Relaxed point defects in Zn2Ga2O5 (R3m)

Each is one defect in a periodic cell, named by the atoms that it adds and removes. Nearby atoms may have rearranged, and its site needn't be the most stable one. Unless it was free, the lattice is the bulk crystal's, which may come from another functional.

One interstitial Co atom (CoGa18O45Zn18, charge +1), loosely relaxed in r2SCAN:
82
Lattice="-9.5292 0 0 -4.7646 8.2525 0 -1.5882 -0.9169 -11.2117" pbc="T T T"
Zn -9.5 1.82 -11.159
Zn -6.329 1.813 -11.206
Zn -7.942 4.574 -11.16
Zn -3.153 1.816 -11.139
Zn -4.778 4.574 -11.085
Zn -15.859 7.327 -11.136
O -11.089 6.39 -10.834
O -11.085 0.912 -10.489
O -7.907 0.898 -10.469
O -4.763 0.874 -10.471
O -6.367 3.631 -10.504
O -12.641 3.7 -10.528
O -9.578 3.685 -10.518
O -14.228 6.44 -10.481
O -7.946 6.416 -10.457
Ga -11.062 6.382 -9.013
O -3.15 1.829 -8.568
O -4.751 4.58 -8.583
Ga -11.087 0.903 -8.497
Ga -7.899 0.868 -8.469
Ga -4.749 0.896 -8.506
O -9.486 1.808 -8.525
O -6.337 1.818 -8.501
Ga -12.678 3.673 -8.537
Ga -9.52 3.652 -8.53
Ga -6.339 3.65 -8.491
O -7.932 4.565 -8.545
Ga -14.219 6.414 -8.467
Ga -7.913 6.402 -8.489
O -6.3 7.316 -8.517
O -11.093 4.675 -8.384
O -12.542 7.251 -8.412
O -9.594 7.262 -8.378
O -12.748 3.624 -6.571
O -9.465 3.603 -6.552
O -11.095 0.902 -6.511
O -7.904 0.853 -6.491
O -4.729 0.962 -6.549
O -6.314 3.66 -6.529
O -14.214 6.399 -6.502
O -7.842 6.383 -6.538
Zn -11.118 4.416 -5.967
Zn -9.386 7.4 -5.969
Zn -9.488 1.789 -5.826
Zn -6.331 1.832 -5.832
Zn -3.139 1.821 -5.811
Zn -7.912 4.554 -5.839
Zn -4.749 4.566 -5.796
Zn -12.63 7.288 -5.764
Zn -6.277 7.316 -5.823
O -10.961 6.319 -5.648
Co -10.209 5.884 -3.95
O -9.203 7.487 -3.959
O -9.55 1.824 -3.855
O -6.346 1.836 -3.879
O -3.165 1.846 -3.863
O -11.098 4.217 -3.944
O -7.833 4.529 -3.909
O -6.341 7.352 -3.866
O -4.743 4.595 -3.842
O -13.01 7.5 -3.809
Ga -4.731 0.941 -2.974
Ga -1.607 0.941 -2.861
Ga -8.033 1.035 -2.906
Ga -9.518 3.564 -2.901
Ga -3.174 3.635 -2.914
Ga -6.329 3.657 -2.947
Ga -4.914 6.449 -2.873
Ga -7.841 6.451 -2.935
Ga -11.676 6.718 -2.688
O -9.418 5.428 -2.156
O -3.152 0.037 -1.962
O -6.459 0.144 -1.963
O -4.767 2.741 -1.957
O -9.616 0.046 -1.863
O -11.139 2.74 -1.878
O -7.944 2.768 -1.93
O -12.87 5.533 -1.861
O -6.383 5.516 -1.924
Zn -9.522 5.406 -0.217
Zn -3.049 0.04 -0.073
Zn -6.393 0.068 -0.04

One interstitial Co atom (CoGa18O45Zn18, charge +2, atomic moments summing to 2.9 μB), loosely relaxed in r2SCAN:
82
Lattice="-9.5292 0 0 -4.7646 8.2525 0 -1.5882 -0.9169 -11.2117" pbc="T T T"
Zn -7.942 -0.845 -11.202
Zn -9.502 1.824 -11.184
Zn -6.339 1.828 -11.177
Zn -7.96 4.585 -11.185
Zn -3.146 1.805 -11.139
Zn -4.797 4.555 -11.06
Zn -15.825 7.319 -11.145
O -11.063 6.399 -10.765
O -11.072 0.905 -10.507
O -7.92 0.915 -10.467
O -4.768 0.888 -10.491
O -6.402 3.649 -10.499
O -12.675 3.672 -10.51
O -9.575 3.679 -10.52
O -14.201 6.422 -10.49
O -7.918 6.42 -10.486
Ga -11.04 6.378 -8.934
O -3.143 1.813 -8.567
O -4.779 4.58 -8.562
Ga -11.081 0.901 -8.508
Ga -7.897 0.872 -8.463
Ga -4.759 0.927 -8.532
O -9.484 1.803 -8.505
O -6.349 1.843 -8.495
Ga -9.528 3.641 -8.533
Ga -12.714 3.655 -8.54
Ga -6.376 3.672 -8.48
O -7.964 4.589 -8.517
Ga -14.204 6.41 -8.464
Ga -7.89 6.421 -8.516
O -6.275 7.318 -8.522
O -11.114 4.637 -8.399
O -12.541 7.261 -8.414
O -9.554 7.297 -8.399
O -4.762 1.018 -6.556
O -12.813 3.608 -6.571
O -7.895 0.831 -6.471
O -11.108 0.908 -6.509
O -9.49 3.578 -6.534
O -6.373 3.691 -6.492
O -14.188 6.402 -6.485
O -7.822 6.417 -6.537
Zn -11.178 4.34 -6.016
Zn -9.347 7.478 -6.046
Zn -7.966 4.589 -5.865
O -10.914 6.293 -5.937
Zn -9.483 1.754 -5.831
Zn -3.148 1.812 -5.805
Zn -6.364 1.861 -5.822
Zn -4.788 4.578 -5.793
Zn -12.588 7.267 -5.764
Zn -6.247 7.33 -5.834
Co -10.079 5.822 -4.289
O -9.243 7.522 -3.961
O -3.174 1.844 -3.853
O -6.376 1.884 -3.852
O -11.166 4.251 -3.947
O -8.248 4.757 -3.889
O -6.267 7.345 -3.865
O -9.513 1.782 -3.85
O -4.807 4.58 -3.828
O -12.732 7.335 -3.757
Ga -4.727 0.97 -2.951
Ga -1.555 0.915 -2.873
Ga -7.964 0.955 -2.915
Ga -9.596 3.535 -2.9
Ga -3.203 3.611 -2.907
Ga -4.802 6.418 -2.893
Ga -7.823 6.538 -2.94
Ga -6.324 3.653 -2.847
Ga -11.435 6.579 -2.461
O -3.107 0.023 -1.965
O -7.946 2.833 -1.966
O -6.433 5.487 -1.965
O -9.792 5.619 -2.04
O -9.516 -0.001 -1.899
O -6.357 0.123 -1.942
O -11.109 2.706 -1.894
O -4.757 2.734 -1.93
O -12.826 5.455 -1.863
Zn -3.055 0.037 -0.058
Zn -9.536 5.412 -0.127

One interstitial Co atom (CoGa18O45Zn18, charge +4, atomic moments summing to 1 μB), loosely relaxed in r2SCAN:
82
Lattice="-9.5292 0 0 -4.7646 8.2525 0 -1.5882 -0.9169 -11.2117" pbc="T T T"
Zn -12.665 1.816 -11.194
Zn -14.288 4.627 -11.196
Zn -6.381 1.812 -11.07
O -7.944 6.413 -10.749
O -4.738 0.861 -10.562
O -12.687 3.679 -10.564
O -9.518 3.686 -10.615
O -6.387 3.714 -10.569
O -11.096 6.422 -10.595
O -11.064 0.899 -10.48
O -8.006 0.881 -10.463
O -14.281 6.473 -10.483
Ga -7.946 6.417 -8.917
Ga -9.515 3.709 -8.753
O -6.362 1.832 -8.653
Ga -11.073 6.417 -8.723
Ga -4.746 0.931 -8.609
O -3.146 1.828 -8.618
Ga -12.722 3.662 -8.624
Ga -6.33 3.679 -8.615
O -4.757 4.622 -8.619
Ga -11.098 0.914 -8.487
Ga -7.95 0.919 -8.476
Ga -14.289 6.444 -8.487
O -11.092 4.6 -8.395
O -7.957 4.645 -8.391
O -9.48 7.295 -8.382
O -6.444 7.286 -8.365
O -9.525 1.936 -8.346
O -12.621 7.299 -8.344
O -4.767 1.122 -6.642
O -6.175 3.573 -6.644
O -3.346 3.572 -6.632
O -11.123 0.912 -6.487
O -7.932 0.926 -6.481
O -14.298 6.417 -6.485
O -9.53 3.862 -6.18
O -10.94 6.325 -6.193
Zn -11.391 4.425 -6.061
Zn -7.666 4.414 -6.057
O -8.148 6.304 -6.033
Zn -9.531 7.679 -6.013
Zn -6.366 1.834 -5.807
Zn -3.159 1.829 -5.803
Zn -9.532 1.867 -5.827
Zn -4.761 4.605 -5.799
Zn -12.675 7.319 -5.83
Zn -6.381 7.317 -5.833
Co -9.547 5.497 -5.057
O -10.896 4.716 -4.016
O -8.196 4.685 -4.011
O -9.572 7.091 -4.006
O -9.537 1.832 -3.855
O -6.318 1.853 -3.856
O -12.711 7.33 -3.858
O -6.353 7.335 -3.868
O -3.213 1.872 -3.848
O -4.747 4.527 -3.847
Ga -7.965 0.904 -2.97
Ga -1.582 0.914 -2.981
Ga -4.764 6.426 -2.984
Ga -9.54 3.627 -2.872
Ga -11.16 6.434 -2.872
Ga -7.941 6.422 -2.926
Ga -4.78 1.006 -2.843
Ga -6.274 3.606 -2.841
Ga -3.254 3.624 -2.79
O -3.259 -0.013 -2.08
O -6.409 5.438 -2.089
O -9.534 0.002 -1.998
O -6.306 0.004 -2.009
O -11.143 2.802 -1.987
O -7.916 2.8 -2.012
O -12.682 5.464 -1.989
O -9.544 5.502 -1.975
O -4.778 2.743 -1.86
Zn -3.206 0.026 -0.154
Zn -6.34 5.461 -0.166
Zn -9.449 0.043 -0.072
Zn -9.554 5.495 -0.076
Zn -6.369 0.018 -0.043
Zn -7.933 2.722 -0.047
